Relaxed crystal structures

Ni2SnO5 (P-3m1), relaxed in r2SCAN+U+rVV10:
{"group": "P-3m1", "cell": {"a": 3.055, "c": 10.903}, "sites": [["Ni", "2d", "1/3", "2/3", 0.3892], ["Sn", "1a", 0, 0, 0], ["O", "1b", 0, 0, 0.5], ["O", "2d", "1/3", "2/3", 0.0962], ["O", "2d", "1/3", "2/3", 0.6837]]}

Ni2SnO5 (C2/c), relaxed in r2SCAN+U+rVV10:
{"group": "C2/c", "cell": {"a": 9.529, "b": 5.199, "c": 7.228, "beta": 111.53}, "sites": [["Sn", "4a", 0, 0, 0], ["Ni", "8f", 0.1208, 0.4933, 0.2078], ["O", "8f", 0.9186, 0.3518, 0.0587], ["O", "8f", 0.3026, 0.3353, 0.8354], ["O", "4e", 0, 0.7963, 0.25]]}

Ni2SnO5 (P2/c), relaxed in r2SCAN+U+rVV10:
{"group": "P2/c", "cell": {"a": 7.196, "b": 5.166, "c": 9.675, "beta": 112.68}, "sites": [["Ni", "4g", 0.1604, 0.243, 0.3804], ["Ni", "4g", 0.3393, 0.2528, 0.1361], ["Sn", "4g", 0.2507, 0.2539, 0.7574], ["O", "2e", 0, 0.5485, 0.25], ["O", "2f", 0.5, 0.9589, 0.25], ["O", "4g", 0.1197, 0.095, 0.1637], ["O", "4g", 0.2217, 0.4316, 0.5648], ["O", "4g", 0.2883, 0.0946, 0.9549], ["O", "4g", 0.4005, 0.3886, 0.3334]]}

Ni2SnO5 (C2/m), relaxed in r2SCAN+U+rVV10:
{"group": "C2/m", "cell": {"a": 5.124, "b": 14.887, "c": 5.193, "beta": 113.66}, "sites": [["Ni", "2a", 0, 0, 0], ["Ni", "2d", 0.5, 0, 0.5], ["Sn", "4g", 0, 0.395, 0], ["Ni", "4g", 0, 0.201, 0], ["O", "4i", 0.2788, 0, 0.7452], ["O", "8j", 0.2427, 0.1024, 0.2132], ["O", "8j", 0.2347, 0.2103, 0.7971]]}

Ni2SnO5 (C2/c), relaxed in r2SCAN+U+rVV10:
{"group": "C2/c", "cell": {"a": 14.931, "b": 4.785, "c": 5.556, "beta": 125.67}, "sites": [["Sn", "4c", 0.25, 0.25, 0], ["Ni", "8f", 0.4467, 0.2522, 0.9683], ["O", "8f", 0.3036, 0.6006, 0.2616], ["O", "8f", 0.4099, 0.0816, 0.2513], ["O", "4e", 0, 0.0409, 0.25]]}

Ni2SnO5 (C2/c), relaxed in r2SCAN+U+rVV10:
{"group": "C2/c", "cell": {"a": 62.316, "b": 4.844, "c": 5.421, "beta": 98.21}, "sites": [["Sn", "4c", 0.25, 0.25, 0], ["Sn", "8f", 0.2933, 0.25, 0.7484], ["Sn", "8f", 0.3366, 0.2513, 0.4953], ["Ni", "8f", 0.3756, 0.2536, 0.2247], ["Ni", "8f", 0.3974, 0.2491, 0.6694], ["Ni", "8f", 0.4321, 0.25, 0.3718], ["Ni", "8f", 0.4543, 0.2487, 0.8199], ["Ni", "8f", 0.489, 0.251, 0.5258], ["O", "8f", 0.2628, 0.5718, 0.2132], ["O", "8f", 0.2805, 0.9281, 0.5352], ["O", "8f", 0.3059, 0.5757, 0.9581], ["O", "8f", 0.3241, 0.9239, 0.2848], ["O", "8f", 0.3476, 0.5991, 0.6856], ["O", "8f", 0.368, 0.0826, 0.544], ["O", "8f", 0.3868, 0.5492, 0.4468], ["O", "8f", 0.4034, 0.0953, 0.3359], ["O", "8f", 0.4262, 0.4043, 0.7039], ["O", "8f", 0.4431, 0.9484, 0.5949], ["O", "8f", 0.4606, 0.4061, 0.491], ["O", "8f", 0.4827, 0.0931, 0.8554], ["O", "4e", 0, 0.9491, 0.25]]}

Ni2O3 (R-3c), relaxed in r2SCAN+U+rVV10:
{"group": "R-3c", "cell": {"a": 4.868, "c": 13.201}, "sites": [["Ni", "12c", 0, 0, 0.1521], ["O", "18e", 0.3046, 0, 0.25]]}

Ni2SnO5 (Cc), relaxed in r2SCAN+U+rVV10:
{"group": "Cc", "cell": {"a": 15.033, "b": 4.974, "c": 5.333, "beta": 124.22}, "sites": [["Ni", "4a", 0.25, 0.2538, 0], ["Sn", "4a", 0.4382, 0.2506, 0.9297], ["Ni", "4a", 0.5745, 0.2486, 0.5755], ["O", "4a", 0.2919, 0.5851, 0.2387], ["O", "4a", 0.7117, 0.5772, 0.2614], ["O", "4a", 0.4086, 0.1165, 0.2458], ["O", "4a", 0.5948, 0.0919, 0.2728], ["O", "4a", 0.514, 0.5539, 0.2669]]}

Ni2SnO5 (P2/m), relaxed in r2SCAN+U+rVV10:
{"group": "P2/m", "cell": {"a": 4.998, "b": 3.076, "c": 58.019, "beta": 89.47}, "sites": [["Ni", "2m", 0.3338, 0, 0.0205], ["Ni", "2n", 0.8339, 0.5, 0.0205], ["Ni", "2m", 0.0015, 0, 0.0616], ["Ni", "2n", 0.5016, 0.5, 0.0616], ["Ni", "2m", 0.6691, 0, 0.1027], ["Ni", "2n", 0.1694, 0.5, 0.1026], ["Ni", "2m", 0.3362, 0, 0.1439], ["Ni", "2n", 0.8376, 0.5, 0.1436], ["Ni", "2m", 0.0081, 0, 0.1859], ["Ni", "2n", 0.5007, 0.5, 0.184], ["Sn", "2m", 0.6228, 0, 0.228], ["Sn", "2n", 0.122, 0.5, 0.2676], ["Sn", "2m", 0.6162, 0, 0.3077], ["Sn", "2n", 0.1124, 0.5, 0.348], ["Sn", "2m", 0.5979, 0, 0.3884], ["O", "1a", 0, 0, 0], ["O", "1e", 0.5, 0.5, 0], ["O", "2m", 0.6678, 0, 0.0411], ["O", "2n", 0.1676, 0.5, 0.0411], ["O", "2m", 0.3358, 0, 0.0821], ["O", "2n", 0.835, 0.5, 0.0822], ["O", "2m", 0.0045, 0, 0.1231], ["O", "2n", 0.5016, 0.5, 0.1234], ["O", "2m", 0.6791, 0, 0.1641], ["O", "2n", 0.1629, 0.5, 0.1644], ["O", "2m", 0.3512, 0, 0.2025], ["O", "2n", 0.8091, 0.5, 0.2081], ["O", "2n", 0.4533, 0.5, 0.2457], ["O", "2m", 0.9492, 0, 0.2499], ["O", "2m", 0.2963, 0, 0.2849], ["O", "2n", 0.7991, 0.5, 0.2906], ["O", "2n", 0.4335, 0.5, 0.3247], ["O", "2m", 0.9304, 0, 0.3311], ["O", "2m", 0.3002, 0, 0.3645], ["O", "2n", 0.8174, 0.5, 0.3729], ["O", "2n", 0.4797, 0.5, 0.4073], ["O", "2m", 0.9677, 0, 0.4393], ["O", "2m", 0.0004, 0, 0.4187], ["O", "2n", 0.4375, 0.5, 0.4578], ["O", "2n", 0.5779, 0.5, 0.4745], ["O", "2m", 0.0695, 0, 0.4915]]}

Ni2SnO5 (P-1), relaxed in r2SCAN+U+rVV10:
{"group": "P-1", "cell": {"a": 5.584, "b": 8.92, "c": 10.996, "alpha": 95.68, "beta": 103, "gamma": 106.55}, "sites": [["Ni", "2i", 0.0008, 0.0454, 0.3752], ["Ni", "2i", 0.2218, 0.2313, 0.1902], ["Ni", "2i", 0.229, 0.882, 0.2018], ["Ni", "2i", 0.2724, 0.5359, 0.9226], ["Ni", "2i", 0.2877, 0.1987, 0.9207], ["Ni", "2i", 0.2999, 0.8702, 0.9149], ["Sn", "2i", 0.0644, 0.4139, 0.3805], ["Sn", "2i", 0.3676, 0.3587, 0.7008], ["Sn", "2i", 0.4617, 0.8222, 0.5081], ["O", "2i", 0.0181, 0.3183, 0.9411], ["O", "2i", 0.0225, 0.9977, 0.9378], ["O", "2i", 0.0303, 0.6771, 0.9398], ["O", "2i", 0.0922, 0.8089, 0.7418], ["O", "2i", 0.1142, 0.158, 0.748], ["O", "2i", 0.1327, 0.4809, 0.7393], ["O", "2i", 0.2087, 0.6172, 0.5188], ["O", "2i", 0.2363, 0.2823, 0.5041], ["O", "2i", 0.2435, 0.9709, 0.5115], ["O", "2i", 0.3365, 0.0983, 0.306], ["O", "2i", 0.3604, 0.4383, 0.3035], ["O", "2i", 0.3878, 0.7658, 0.3184], ["O", "2i", 0.4658, 0.2572, 0.0905], ["O", "2i", 0.4689, 0.9239, 0.092], ["O", "2i", 0.4948, 0.3964, 0.8994]]}
